Relaxed point defects in LiGe2Cu3O6 (C2/m)

Each is one defect in a periodic cell, named by the atoms that it adds and removes. Nearby atoms may have rearranged, and its site needn't be the most stable one. Unless it was free, the lattice is the bulk crystal's, which may come from another functional.

Ge in place of one Li atom (Cu24Ge17Li7O48, charge +3), loosely relaxed in r2SCAN:
96
Lattice="-8.3478 0 -5.688 1.6849 -8.6893 -5.7113 -1.6849 -8.6893 5.7113" pbc="T T T"
Cu -7.488 -10.153 -8.526
Cu -5.053 -8.689 -8.527
Cu -7.488 -7.226 -8.528
O -7.639 -13.045 -6.709
O -4.944 -11.469 -6.714
O -7.448 -10.243 -6.694
O -2.433 -10.23 -6.716
O -5.137 -8.69 -6.691
O 0.042 -8.689 -6.695
O -7.448 -7.136 -6.696
O -2.434 -7.15 -6.716
O -4.944 -5.911 -6.715
O -7.639 -4.333 -6.708
Li -5.83 -13.011 -5.698
Ge -3.357 -11.597 -5.701
Ge -0.891 -10.177 -5.706
Ge -5.842 -10.138 -5.683
Li -3.366 -8.69 -5.689
Ge -5.842 -7.243 -5.684
Ge -0.893 -7.204 -5.706
Ge -3.357 -5.782 -5.701
Li -5.829 -4.372 -5.708
O -6.758 -14.627 -4.717
O -4.038 -13.048 -4.691
O -6.745 -11.49 -4.69
O -1.71 -11.482 -4.688
O -4.223 -10.257 -4.69
O 0.864 -10.106 -4.725
O -6.535 -8.69 -4.67
O -1.485 -8.691 -4.726
O 0.865 -7.273 -4.729
O -4.223 -7.122 -4.69
O -6.745 -5.889 -4.691
O -1.71 -5.898 -4.689
O -4.039 -4.331 -4.692
O -6.76 -2.751 -4.717
Cu -6.683 -14.574 -2.85
Cu -1.661 -8.69 -2.863
Cu -6.689 -5.872 -2.851
Cu -6.684 -2.807 -2.85
Cu -4.176 -15.861 -2.846
Cu -1.666 -14.572 -2.841
Cu -4.174 -13.045 -2.846
Cu -6.691 -11.504 -2.85
Cu -1.661 -11.506 -2.841
Cu -4.175 -10.232 -2.845
Cu -6.69 -8.69 -2.829
Cu -4.175 -7.147 -2.846
Cu -1.661 -5.875 -2.842
Cu -4.178 -4.334 -2.847
Cu -1.667 -2.806 -2.842
Cu -4.176 -1.518 -2.846
O -1.591 -14.628 -0.973
O -4.313 -13.049 -1.001
O -6.641 -11.481 -1.003
O -1.605 -11.49 -1.002
O -4.128 -10.257 -1.001
O -9.215 -10.107 -0.966
O -6.867 -8.688 -0.966
O -1.815 -8.689 -1.022
O -9.216 -7.274 -0.965
O -4.128 -7.122 -1.002
O -6.641 -5.897 -1.005
O -1.605 -5.89 -1.002
O -4.313 -4.332 -1.001
O -1.593 -2.753 -0.976
Ge 0.001 -14.409 -0.001
Li -2.522 -13.009 0.011
Ge -4.994 -11.597 0.009
Ge -0.001 -11.56 -0.002
Ge -7.46 -10.176 0.013
Ge -2.508 -10.137 -0.009
Li -4.983 -8.689 0.002
Li -0.001 -8.69 -0.002
Ge -7.459 -7.201 0.014
Ge -2.509 -7.242 -0.009
Ge -4.994 -5.783 0.009
Ge -0.001 -5.82 -0.003
Li -2.521 -4.369 0.006
Ge -0.003 -2.967 -0.003
Ge -0.002 -0.003 -0.002
O -0.712 -13.045 1.016
O -3.407 -11.468 1.022
O -5.918 -10.229 1.023
O -0.902 -10.243 1.003
O -8.394 -8.688 1.003
O -3.214 -8.689 0.999
O -5.918 -7.15 1.024
O -0.902 -7.136 1.003
O -3.406 -5.91 1.023
O -0.711 -4.334 1.015
Cu -0.863 -10.156 2.835
Cu -3.298 -8.69 2.835
Cu -0.864 -7.224 2.835
Cu -0.845 -13.032 2.853
Cu -0.845 -4.346 2.853

Ge in place of one Cu atom (Cu23Ge17Li8O48, charge +1), loosely relaxed in r2SCAN:
96
Lattice="-8.3478 0 -5.688 1.6849 -8.6893 -5.7113 -1.6849 -8.6893 5.7113" pbc="T T T"
Cu -7.502 -10.345 -8.545
Cu -5.037 -8.67 -8.549
O -7.644 -13.024 -6.699
O -4.942 -11.465 -6.702
O -7.449 -10.252 -6.687
O -2.437 -10.236 -6.712
O -5.152 -8.679 -6.699
O -0.122 -8.68 -6.728
O -7.434 -7.103 -6.708
O -2.441 -7.125 -6.718
O -4.943 -5.899 -6.702
O -7.646 -4.337 -6.706
Ge -8.342 -14.465 -5.692
Li -5.834 -13.026 -5.686
Ge -3.331 -11.581 -5.701
Ge -5.841 -10.138 -5.68
Ge -0.823 -10.139 -5.722
Li -3.33 -8.684 -5.704
Ge -5.829 -7.224 -5.666
Ge -0.832 -7.226 -5.738
Ge -3.331 -5.781 -5.702
Li -5.837 -4.333 -5.697
Li -8.356 -8.688 -5.584
O -6.745 -14.591 -4.673
O -4.03 -13.025 -4.687
O -6.737 -11.474 -4.674
O -1.721 -11.466 -4.7
O 0.786 -10.253 -4.716
O -4.226 -10.235 -4.692
O -6.54 -8.679 -4.675
O -1.513 -8.679 -4.705
O -4.22 -7.126 -4.686
O 0.774 -7.106 -4.697
O -6.738 -5.886 -4.683
O -1.718 -5.9 -4.701
O -4.029 -4.336 -4.691
O -6.74 -2.78 -4.681
Cu -4.165 -15.833 -2.851
Cu -1.66 -14.544 -2.857
Cu -1.673 -11.52 -2.854
Cu -1.638 -8.67 -2.855
Ge 0.828 -7.838 -2.855
Cu -1.683 -5.864 -2.858
Cu -1.664 -2.808 -2.859
Cu -6.659 -14.549 -2.834
Cu -4.166 -13.023 -2.843
Cu -6.683 -11.498 -2.831
Cu -4.179 -10.213 -2.847
Cu -6.684 -8.682 -2.829
Cu -4.181 -7.146 -2.841
Cu -6.686 -5.855 -2.835
Cu -4.183 -4.334 -2.848
Cu -6.674 -2.83 -2.837
Cu -4.167 -1.526 -2.845
O -1.608 -14.576 -1.009
O -4.317 -13.026 -1.001
O -6.626 -11.468 -0.989
O -1.606 -11.469 -1.009
O -9.131 -10.24 -0.991
O -4.117 -10.236 -1.006
O -6.828 -8.681 -0.987
O -1.799 -8.681 -1.01
O -9.136 -7.118 -0.987
O -4.118 -7.123 -1.001
O -6.629 -5.891 -0.988
O -1.601 -5.903 -1.018
O -4.317 -4.336 -1.005
O -1.61 -2.785 -1.016
Li -2.509 -13.023 0.004
Ge -5.016 -11.572 0.01
Ge -0.002 -11.58 0.009
Ge -7.525 -10.133 0.021
Ge -2.51 -10.134 -0.001
Li -5.017 -8.68 0.01
Ge -7.524 -7.23 0.018
Ge -2.509 -7.23 0.001
Ge -5.016 -5.784 0.01
Ge -0.003 -5.774 0.001
Li -2.514 -4.335 -0.007
Ge 0.004 -2.89 -0.012
O -0.701 -13.028 1.014
O -3.406 -11.469 1.01
O -5.916 -10.236 1.025
O -0.903 -10.241 1.01
O -8.235 -8.68 1.03
O -3.204 -8.68 1.007
O -5.915 -7.123 1.02
O -0.895 -7.118 1.004
O -3.402 -5.891 1.008
O -0.704 -4.334 1.007
Cu -3.349 -8.684 2.849
Cu -0.842 -12.975 2.854
Cu -0.843 -10.209 2.854
Cu -0.841 -7.145 2.853
Cu -0.845 -4.352 2.854
Li -1.677 -8.685 5.611

One interstitial Li atom (Cu48Ge32Li17O96, charge +1), relaxed in r2SCAN:
193
Lattice="-10.0327 -8.6893 0.0233 -10.0327 8.6893 0.0233 8.3863 0 -11.4341" pbc="T T T"
Ge 3.367 -2.902 -11.408
Ge 5.878 -1.45 -11.419
Li -11.677 0 -11.366
Li 3.366 0.001 -11.415
Ge 5.878 1.45 -11.419
Ge 3.367 2.903 -11.408
Ge -1.646 5.795 -11.41
O -2.545 -7.127 -10.395
O -5.051 -5.897 -10.387
O -0.034 -5.904 -10.41
O -7.365 -4.338 -10.383
O -2.346 -4.346 -10.405
O -5.05 -2.784 -10.398
O -0.036 -2.79 -10.412
O -7.558 -1.553 -10.393
O -2.535 -1.564 -10.419
O 2.469 -1.56 -10.408
O -9.871 0 -10.38
O -4.867 0 -10.415
O 0.159 0 -10.409
O 5.172 0 -10.416
O -7.558 1.554 -10.393
O -2.535 1.564 -10.419
O 2.468 1.561 -10.408
O -5.05 2.785 -10.398
O -0.036 2.79 -10.412
O -7.366 4.339 -10.383
O -2.345 4.346 -10.404
O -5.051 5.898 -10.387
O -0.034 5.905 -10.409
O -2.545 7.127 -10.395
Cu -2.489 -7.162 -8.551
Cu -2.487 -4.369 -8.56
Cu -4.999 -2.818 -8.554
Cu 0.039 -2.831 -8.567
Cu -2.408 -1.672 -8.591
Cu 2.53 -1.53 -8.564
Cu -5.22 0 -8.61
Cu 0.021 0 -8.567
Cu 5.034 0 -8.57
Cu 2.529 1.53 -8.564
Cu -2.41 1.671 -8.591
Cu -4.999 2.818 -8.554
Cu 0.039 2.831 -8.567
Cu -2.487 4.369 -8.559
Cu -2.489 7.163 -8.551
Cu -4.995 -5.875 -8.543
Cu -7.506 -4.342 -8.541
Cu -10.016 -2.812 -8.54
Cu -7.519 -1.532 -8.547
Cu -10.016 0 -8.538
Cu -7.52 1.532 -8.547
Cu -10.016 2.812 -8.54
Cu -7.506 4.342 -8.541
Cu -4.996 5.875 -8.542
Li -3.345 -0.001 -6.93
O -4.942 -5.901 -6.698
O -7.644 -4.342 -6.698
O -2.63 -4.349 -6.712
O -9.961 -2.787 -6.693
O -4.935 -2.773 -6.703
O 0.078 -2.791 -6.716
O -12.468 -1.554 -6.683
O -7.457 -1.558 -6.698
O -2.417 -1.586 -6.731
O 2.583 -1.558 -6.718
O -10.155 0 -6.694
O -5.186 0 -6.738
O -0.138 0 -6.72
O 4.894 0 -6.727
O -12.468 1.554 -6.683
O -7.457 1.558 -6.697
O -2.417 1.586 -6.73
O 2.582 1.558 -6.718
O -9.961 2.787 -6.694
O -4.935 2.773 -6.703
O 0.078 2.791 -6.716
O -7.643 4.341 -6.698
O -2.63 4.349 -6.711
O -4.942 5.901 -6.698
Ge -5.839 -7.244 -5.693
Ge -8.338 -5.789 -5.689
Ge -3.331 -5.802 -5.699
Li -10.856 -4.341 -5.682
Li -5.84 -4.348 -5.694
Ge -8.357 -2.9 -5.689
Ge -3.331 -2.919 -5.7
Ge -5.86 -1.458 -5.694
Ge -0.803 -1.458 -5.705
Ge -10.857 -1.446 -5.684
Li -13.364 0 -5.676
Li -8.354 0 -5.687
Li 1.691 0 -5.714
Ge -10.857 1.446 -5.684
Ge -5.86 1.458 -5.694
Ge -0.803 1.457 -5.705
Ge -8.357 2.9 -5.689
Ge -3.332 2.918 -5.699
Li -10.856 4.341 -5.683
Li -5.84 4.348 -5.693
Ge -8.338 5.789 -5.689
Ge -3.332 5.802 -5.698
Ge -5.839 7.244 -5.692
O -6.735 -5.902 -4.683
O -9.051 -4.347 -4.679
O -4.034 -4.348 -4.687
O -11.754 -2.789 -4.677
O -6.741 -2.791 -4.684
O -1.728 -2.773 -4.696
O -14.261 -1.554 -4.668
O -9.245 -1.559 -4.683
O -4.246 -1.586 -4.669
O 0.794 -1.559 -4.703
O -16.574 0 -4.66
O -11.557 0 -4.672
O -6.525 0 -4.681
O -1.477 0 -4.66
O -14.261 1.554 -4.669
O -9.245 1.559 -4.682
O -4.246 1.586 -4.668
O 0.794 1.559 -4.703
O -11.754 2.788 -4.677
O -6.741 2.79 -4.684
O -1.728 2.773 -4.696
O -9.051 4.347 -4.679
O -4.034 4.349 -4.686
O -6.735 5.902 -4.683
Li -3.318 0 -4.46
Cu -9.176 -7.156 -2.83
Cu -6.679 -5.876 -2.837
Cu -4.176 -4.37 -2.839
Cu -9.189 -4.347 -2.836
Cu -11.7 -2.814 -2.832
Cu -6.702 -2.831 -2.833
Cu -1.664 -2.818 -2.845
Cu -4.252 -1.675 -2.808
Cu -14.206 -1.526 -2.824
Cu -9.192 -1.531 -2.837
Cu -16.712 0 -2.817
Cu -11.697 0 -2.828
Cu -6.687 0.001 -2.835
Cu -1.441 0 -2.787
Cu -14.207 1.526 -2.824
Cu -9.192 1.53 -2.837
Cu -4.254 1.675 -2.807
Cu -11.7 2.814 -2.832
Cu -6.701 2.831 -2.833
Cu -1.663 2.817 -2.845
Cu -9.19 4.347 -2.836
Cu -4.176 4.37 -2.839
Cu -6.679 5.876 -2.837
Cu -9.175 7.157 -2.83
O -9.137 -7.136 -0.984
O -11.645 -5.905 -0.978
O -6.628 -5.904 -0.991
O -9.33 -4.351 -0.994
O -4.316 -4.346 -0.995
O -11.645 -2.791 -0.988
O -6.626 -2.79 -0.988
O -14.149 -1.562 -0.98
O -9.131 -1.561 -0.993
O -4.126 -1.564 -0.981
O -16.856 0 -0.974
O -11.836 0 -0.984
O -6.821 0 -0.993
O -1.796 0 -0.983
O -14.15 1.563 -0.98
O -9.132 1.56 -0.993
O -4.127 1.565 -0.98
O -11.645 2.792 -0.988
O -6.626 2.79 -0.988
O -4.316 4.346 -0.994
O -9.33 4.351 -0.994
O -11.645 5.905 -0.977
O -6.627 5.904 -0.991
O -9.137 7.136 -0.984
Ge -10.032 -5.795 0.024
Li -12.541 -4.345 0.03
Li -7.524 -4.348 0.017
Ge -15.049 -2.894 0.034
Ge -10.029 -2.903 0.008
Ge -17.557 -1.444 0.04
Ge -12.54 -1.449 0.022
Ge -7.524 -1.449 0.016
Li -15.05 0 0.013
Li -10.028 0 0.014
Ge -17.557 1.445 0.039
Ge -12.54 1.449 0.022
Ge -7.525 1.449 0.016
Ge -15.049 2.895 0.034
Ge -10.029 2.903 0.008
Li -12.541 4.345 0.03
Li -7.524 4.348 0.017
